Relaxed structures from a DFT study of CH3CH(CH)CH3 adsorbed on Al-terminated γ-TiAl(110)

They can include metastable forms and reference structures, such as a clean host or a free molecule. Learned potentials proposed many of the starting structures, and made any amorphous part.

A slab (Al48C4H8Ti36), relaxed in rev-vdW-DF2 with the first 48 atoms held:
96
Lattice="12.1905 0 0 -4.0635 11.2331 0 0 0 25" pbc="T T F"
Al 0 1.404 6
Al 4.064 1.404 6
Al 8.127 1.404 6
Al 0 4.212 6
Al 4.064 4.212 6
Al 8.127 4.212 6
Al 0 7.021 6
Al 4.064 7.021 6
Al 8.127 7.021 6
Al 0 9.829 6
Al 4.064 9.829 6
Al 8.127 9.829 6
Ti 2.032 0 7.404
Ti 6.095 0 7.404
Ti 10.159 0 7.404
Ti 2.032 2.808 7.404
Ti 6.095 2.808 7.404
Ti 10.159 2.808 7.404
Ti -2.032 5.617 7.404
Ti 2.032 5.617 7.404
Ti 6.095 5.617 7.404
Ti -2.032 8.425 7.404
Ti 2.032 8.425 7.404
Ti 6.095 8.425 7.404
Al 0 1.404 8.808
Al 4.064 1.404 8.808
Al 8.127 1.404 8.808
Al 0 4.212 8.808
Al 4.064 4.212 8.808
Al 8.127 4.212 8.808
Al 0 7.021 8.808
Al 4.064 7.021 8.808
Al 8.127 7.021 8.808
Al 0 9.829 8.808
Al 4.064 9.829 8.808
Al 8.127 9.829 8.808
Ti 2.032 0 10.212
Ti 6.095 0 10.212
Ti 10.159 0 10.212
Ti 2.032 2.808 10.212
Ti 6.095 2.808 10.212
Ti 10.159 2.808 10.212
Ti -2.032 5.617 10.212
Ti 2.032 5.617 10.212
Ti 6.095 5.617 10.212
Ti -2.032 8.425 10.212
Ti 2.032 8.425 10.212
Ti 6.095 8.425 10.212
Al -0.002 1.39 11.629
Al 4.066 1.417 11.624
Al 8.126 1.404 11.638
Al -0.001 4.212 11.625
Al 4.073 4.226 11.633
Al 8.12 4.216 11.636
Al 0 7.02 11.636
Al 4.072 7.026 11.639
Al 8.119 7.024 11.639
Al 0.001 9.821 11.628
Al 4.063 9.828 11.637
Al 8.126 9.821 11.636
Ti 6.059 0.009 13.029
Ti 2.014 2.812 13.02
Ti 10.184 2.792 13.034
Ti -2.025 5.601 13.049
Ti 2.022 5.609 13.05
Ti -1.998 11.228 13.023
Ti 6.089 2.838 13.051
Ti 6.099 5.678 13.14
Ti -2.034 8.42 13.063
Ti 2.037 8.426 13.062
Ti 6.092 8.426 13.134
Ti 6.097 11.201 13.063
Al 4.011 4.183 14.341
Al 8.179 4.169 14.341
Al 3.978 9.876 14.346
Al 8.212 9.867 14.345
Al 0.013 1.392 14.354
Al 4.058 1.417 14.356
Al 8.119 1.405 14.354
Al 0.002 4.203 14.357
Al 0 7.014 14.364
Al 3.964 6.986 14.391
Al 8.229 6.982 14.391
Al 0.001 9.824 14.355
C 6.097 7.033 14.971
H 6.099 8.182 15.098
H 6.093 5.49 16.48
C 6.097 6.594 16.477
H 3.914 6.686 16.81
H 8.281 6.673 16.806
C 4.856 7.076 17.242
C 7.342 7.069 17.24
H 4.793 8.177 17.252
H 7.411 8.168 17.251
H 4.884 6.726 18.286
H 7.313 6.717 18.283

A slab (Al48C4H8Ti36), relaxed in rev-vdW-DF2 with the first 48 atoms held:
96
Lattice="12.1905 0 0 -4.0635 11.2331 0 0 0 25" pbc="T T F"
Al 0 1.404 6
Al 4.064 1.404 6
Al 8.127 1.404 6
Al 0 4.212 6
Al 4.064 4.212 6
Al 8.127 4.212 6
Al 0 7.021 6
Al 4.064 7.021 6
Al 8.127 7.021 6
Al 0 9.829 6
Al 4.064 9.829 6
Al 8.127 9.829 6
Ti 2.032 0 7.404
Ti 6.095 0 7.404
Ti 10.159 0 7.404
Ti 2.032 2.808 7.404
Ti 6.095 2.808 7.404
Ti 10.159 2.808 7.404
Ti -2.032 5.617 7.404
Ti 2.032 5.617 7.404
Ti 6.095 5.617 7.404
Ti -2.032 8.425 7.404
Ti 2.032 8.425 7.404
Ti 6.095 8.425 7.404
Al 0 1.404 8.808
Al 4.064 1.404 8.808
Al 8.127 1.404 8.808
Al 0 4.212 8.808
Al 4.064 4.212 8.808
Al 8.127 4.212 8.808
Al 0 7.021 8.808
Al 4.064 7.021 8.808
Al 8.127 7.021 8.808
Al 0 9.829 8.808
Al 4.064 9.829 8.808
Al 8.127 9.829 8.808
Ti 2.032 0 10.212
Ti 6.095 0 10.212
Ti 10.159 0 10.212
Ti 2.032 2.808 10.212
Ti 6.095 2.808 10.212
Ti 10.159 2.808 10.212
Ti -2.032 5.617 10.212
Ti 2.032 5.617 10.212
Ti 6.095 5.617 10.212
Ti -2.032 8.425 10.212
Ti 2.032 8.425 10.212
Ti 6.095 8.425 10.212
Al 0.005 1.4 11.632
Al 4.061 1.415 11.632
Al 8.126 1.411 11.633
Al 0 4.21 11.633
Al 4.062 4.211 11.641
Al -0.008 7.008 11.631
Al 4.064 7.017 11.627
Al 8.133 7.014 11.633
Al -0.002 9.819 11.626
Al 4.064 9.842 11.629
Al 8.128 9.824 11.638
Al 8.134 4.211 11.654
Ti 6.062 0.011 13.027
Ti -2.021 8.393 13.045
Ti 2.049 8.422 13.02
Ti 6.062 8.433 13.035
Ti -2.002 11.223 13.029
Ti 10.16 0.026 13.055
Ti 2.009 2.806 13.067
Ti 6.101 2.814 13.078
Ti 10.184 2.803 13.084
Ti 2.033 5.623 13.053
Ti 6.088 5.627 13.062
Ti 10.168 5.552 13.145
Al 8.053 1.37 14.338
Al 0.051 7.05 14.339
Al 8.075 7.062 14.33
Al 0.072 1.355 14.354
Al 4.056 1.41 14.356
Al 0.091 4.247 14.412
Al 4.052 4.215 14.363
Al 8.038 4.251 14.438
Al 4.056 7.027 14.36
Al 0.004 9.816 14.356
Al 4.053 9.843 14.355
Al 8.136 9.822 14.352
H 10.147 3 14.968
C 10.141 4.166 14.952
C 10.365 4.35 16.503
H -1.746 6.54 16.502
H -0.727 4.246 16.698
H 10.007 2.236 16.972
H 8.878 5.86 16.99
C 9.971 5.716 17.055
H 8.596 3.294 17.224
C 9.695 3.235 17.315
H -1.933 5.791 18.116
H 9.948 3.327 18.382

A slab (Al48C4H8Ti36), relaxed in rev-vdW-DF2 with the first 48 atoms held:
96
Lattice="12.1905 0 0 -4.0635 11.2331 0 0 0 25" pbc="T T F"
Al 0 1.404 6
Al 4.064 1.404 6
Al 8.127 1.404 6
Al 0 4.212 6
Al 4.064 4.212 6
Al 8.127 4.212 6
Al 0 7.021 6
Al 4.064 7.021 6
Al 8.127 7.021 6
Al 0 9.829 6
Al 4.064 9.829 6
Al 8.127 9.829 6
Ti 2.032 0 7.404
Ti 6.095 0 7.404
Ti 10.159 0 7.404
Ti 2.032 2.808 7.404
Ti 6.095 2.808 7.404
Ti 10.159 2.808 7.404
Ti -2.032 5.617 7.404
Ti 2.032 5.617 7.404
Ti 6.095 5.617 7.404
Ti -2.032 8.425 7.404
Ti 2.032 8.425 7.404
Ti 6.095 8.425 7.404
Al 0 1.404 8.808
Al 4.064 1.404 8.808
Al 8.127 1.404 8.808
Al 0 4.212 8.808
Al 4.064 4.212 8.808
Al 8.127 4.212 8.808
Al 0 7.021 8.808
Al 4.064 7.021 8.808
Al 8.127 7.021 8.808
Al 0 9.829 8.808
Al 4.064 9.829 8.808
Al 8.127 9.829 8.808
Ti 2.032 0 10.212
Ti 6.095 0 10.212
Ti 10.159 0 10.212
Ti 2.032 2.808 10.212
Ti 6.095 2.808 10.212
Ti 10.159 2.808 10.212
Ti -2.032 5.617 10.212
Ti 2.032 5.617 10.212
Ti 6.095 5.617 10.212
Ti -2.032 8.425 10.212
Ti 2.032 8.425 10.212
Ti 6.095 8.425 10.212
Al -0.003 1.386 11.606
Al -0.001 4.231 11.608
Al 0.001 7.034 11.627
Al 4.065 7.017 11.628
Al 8.127 7.007 11.631
Al 0.001 9.833 11.634
Al 4.071 9.838 11.628
Al 8.124 9.817 11.623
Al 4.071 1.419 11.671
Al 8.121 1.432 11.658
Al 4.069 4.194 11.677
Al 8.119 4.185 11.656
Ti 6.131 0.012 13.017
Ti 10.178 0.002 13.027
Ti 1.928 2.806 12.973
Ti 10.253 2.81 13.028
Ti -2.007 5.616 13.028
Ti 2.016 5.63 13.043
Ti 6.12 5.6 13.023
Ti -2.049 8.418 13.042
Ti 2.053 8.442 13.028
Ti 6.097 8.409 13.034
Ti -2.06 11.219 13.04
Ti 5.98 2.806 13.359
Al 8.227 4.203 14.347
Al 0.014 9.807 14.345
Al 3.895 1.279 14.411
Al 0.006 1.387 14.364
Al 8.225 1.413 14.356
Al 0.009 4.231 14.367
Al 3.876 4.33 14.441
Al 0.009 7.041 14.352
Al 4.073 7.041 14.352
Al 8.132 6.996 14.365
Al 4.082 9.846 14.364
Al 8.12 9.811 14.358
C 4.906 2.806 15.342
H 6.054 2.822 15.266
C 4.768 2.741 16.885
H 2.782 1.809 16.954
H 2.762 3.58 17.084
H 5.276 1.809 17.209
H 6.556 3.965 17.221
H 5.028 4.873 17.278
C 3.321 2.674 17.375
C 5.504 3.915 17.546
H 3.291 2.593 18.472
H 5.487 3.816 18.642

A slab (Al48C4H8Ti36), relaxed in rev-vdW-DF2 with the first 48 atoms held:
96
Lattice="12.1905 0 0 -4.0635 11.2331 0 0 0 25" pbc="T T F"
Al 0 1.404 6
Al 4.064 1.404 6
Al 8.127 1.404 6
Al 0 4.212 6
Al 4.064 4.212 6
Al 8.127 4.212 6
Al 0 7.021 6
Al 4.064 7.021 6
Al 8.127 7.021 6
Al 0 9.829 6
Al 4.064 9.829 6
Al 8.127 9.829 6
Ti 2.032 0 7.404
Ti 6.095 0 7.404
Ti 10.159 0 7.404
Ti 2.032 2.808 7.404
Ti 6.095 2.808 7.404
Ti 10.159 2.808 7.404
Ti -2.032 5.617 7.404
Ti 2.032 5.617 7.404
Ti 6.095 5.617 7.404
Ti -2.032 8.425 7.404
Ti 2.032 8.425 7.404
Ti 6.095 8.425 7.404
Al 0 1.404 8.808
Al 4.064 1.404 8.808
Al 8.127 1.404 8.808
Al 0 4.212 8.808
Al 4.064 4.212 8.808
Al 8.127 4.212 8.808
Al 0 7.021 8.808
Al 4.064 7.021 8.808
Al 8.127 7.021 8.808
Al 0 9.829 8.808
Al 4.064 9.829 8.808
Al 8.127 9.829 8.808
Ti 2.032 0 10.212
Ti 6.095 0 10.212
Ti 10.159 0 10.212
Ti 2.032 2.808 10.212
Ti 6.095 2.808 10.212
Ti 10.159 2.808 10.212
Ti -2.032 5.617 10.212
Ti 2.032 5.617 10.212
Ti 6.095 5.617 10.212
Ti -2.032 8.425 10.212
Ti 2.032 8.425 10.212
Ti 6.095 8.425 10.212
Al -0.001 1.403 11.641
Al 8.127 1.402 11.633
Al 0 4.209 11.627
Al 4.07 4.206 11.633
Al 8.119 4.199 11.631
Al 0 7.034 11.629
Al 4.064 7.016 11.638
Al 8.125 7.01 11.626
Al -0.001 9.836 11.633
Al 4.069 9.825 11.632
Al 8.125 9.84 11.632
Al 4.071 1.402 11.654
Ti -2.014 5.614 13.02
Ti 1.998 5.624 13.035
Ti 6.105 5.585 13.045
Ti -2.065 8.436 13.027
Ti 6.125 8.415 13.029
Ti 2.037 0.006 13.078
Ti 6.104 2.744 13.145
Ti 2.024 2.818 13.062
Ti 10.16 2.815 13.053
Ti 2.033 8.451 13.055
Ti 2.058 11.229 13.085
Ti 6.073 11.231 13.067
Al 8.178 4.242 14.339
Al 4.012 4.253 14.33
Al -0.074 9.795 14.338
Al -0.011 1.407 14.363
Al 3.975 1.442 14.437
Al 8.219 1.439 14.411
Al -0.008 4.219 14.359
Al -0.01 7.035 14.355
Al 4.073 7.014 14.352
Al 8.131 7.007 14.356
Al 4.135 9.78 14.354
Al 8.119 9.834 14.356
H 6.085 0.192 14.968
C 6.079 1.358 14.951
C 6.303 1.543 16.502
H 6.38 3.734 16.502
H 7.4 1.44 16.698
H 4.814 3.053 16.988
H 1.882 10.662 16.972
C 5.907 2.909 17.055
H 4.534 0.487 17.224
C 5.632 0.428 17.315
H 6.192 2.984 18.115
H 5.886 0.521 18.381

A slab (Al48C4H8Ti36), relaxed in rev-vdW-DF2 with the first 48 atoms held:
96
Lattice="12.1905 0 0 -4.0635 11.2331 0 0 0 25" pbc="T T F"
Al 0 1.404 6
Al 4.064 1.404 6
Al 8.127 1.404 6
Al 0 4.212 6
Al 4.064 4.212 6
Al 8.127 4.212 6
Al 0 7.021 6
Al 4.064 7.021 6
Al 8.127 7.021 6
Al 0 9.829 6
Al 4.064 9.829 6
Al 8.127 9.829 6
Ti 2.032 0 7.404
Ti 6.095 0 7.404
Ti 10.159 0 7.404
Ti 2.032 2.808 7.404
Ti 6.095 2.808 7.404
Ti 10.159 2.808 7.404
Ti -2.032 5.617 7.404
Ti 2.032 5.617 7.404
Ti 6.095 5.617 7.404
Ti -2.032 8.425 7.404
Ti 2.032 8.425 7.404
Ti 6.095 8.425 7.404
Al 0 1.404 8.808
Al 4.064 1.404 8.808
Al 8.127 1.404 8.808
Al 0 4.212 8.808
Al 4.064 4.212 8.808
Al 8.127 4.212 8.808
Al 0 7.021 8.808
Al 4.064 7.021 8.808
Al 8.127 7.021 8.808
Al 0 9.829 8.808
Al 4.064 9.829 8.808
Al 8.127 9.829 8.808
Ti 2.032 0 10.212
Ti 6.095 0 10.212
Ti 10.159 0 10.212
Ti 2.032 2.808 10.212
Ti 6.095 2.808 10.212
Ti 10.159 2.808 10.212
Ti -2.032 5.617 10.212
Ti 2.032 5.617 10.212
Ti 6.095 5.617 10.212
Ti -2.032 8.425 10.212
Ti 2.032 8.425 10.212
Ti 6.095 8.425 10.212
Al 8.128 1.387 11.607
Al 8.129 4.231 11.607
Al 0.003 7.019 11.627
Al 4.062 7.003 11.63
Al 8.127 7.035 11.627
Al 0.008 9.842 11.629
Al 4.06 9.817 11.622
Al 8.127 9.832 11.633
Al 0.008 1.419 11.672
Al 4.056 1.435 11.66
Al 0.007 4.195 11.672
Al 4.053 4.182 11.66
Ti 2.062 0.017 13.018
Ti 6.118 0.01 13.029
Ti 6.206 2.811 13.036
Ti 10.064 2.808 12.973
Ti 2.053 5.596 13.023
Ti 6.119 5.609 13.031
Ti 10.141 5.637 13.038
Ti -2.007 8.446 13.028
Ti 2.037 8.412 13.032
Ti 6.069 8.413 13.039
Ti 6.066 11.215 13.039
Ti 1.865 2.808 13.422
Al 4.16 1.421 14.349
Al 4.158 4.194 14.348
Al 8.133 7.043 14.35
Al 0.011 7.053 14.348
Al 8.134 9.797 14.337
Al -0.184 1.26 14.418
Al 8.142 1.387 14.369
Al 8.145 4.234 14.371
Al -0.191 4.354 14.425
Al 4.065 6.991 14.365
Al 4.055 9.81 14.358
Al 0.02 9.854 14.363
C 0.811 2.808 15.35
H 1.959 2.813 15.36
C 0.496 2.802 16.868
H -0.602 2.791 17.001
H 0.65 0.624 17.116
H 0.604 4.981 17.13
H 2.164 1.505 17.413
H 2.138 4.131 17.415
C 1.07 1.548 17.545
C 1.046 4.064 17.55
H 0.854 1.555 18.624
H 0.833 4.045 18.63
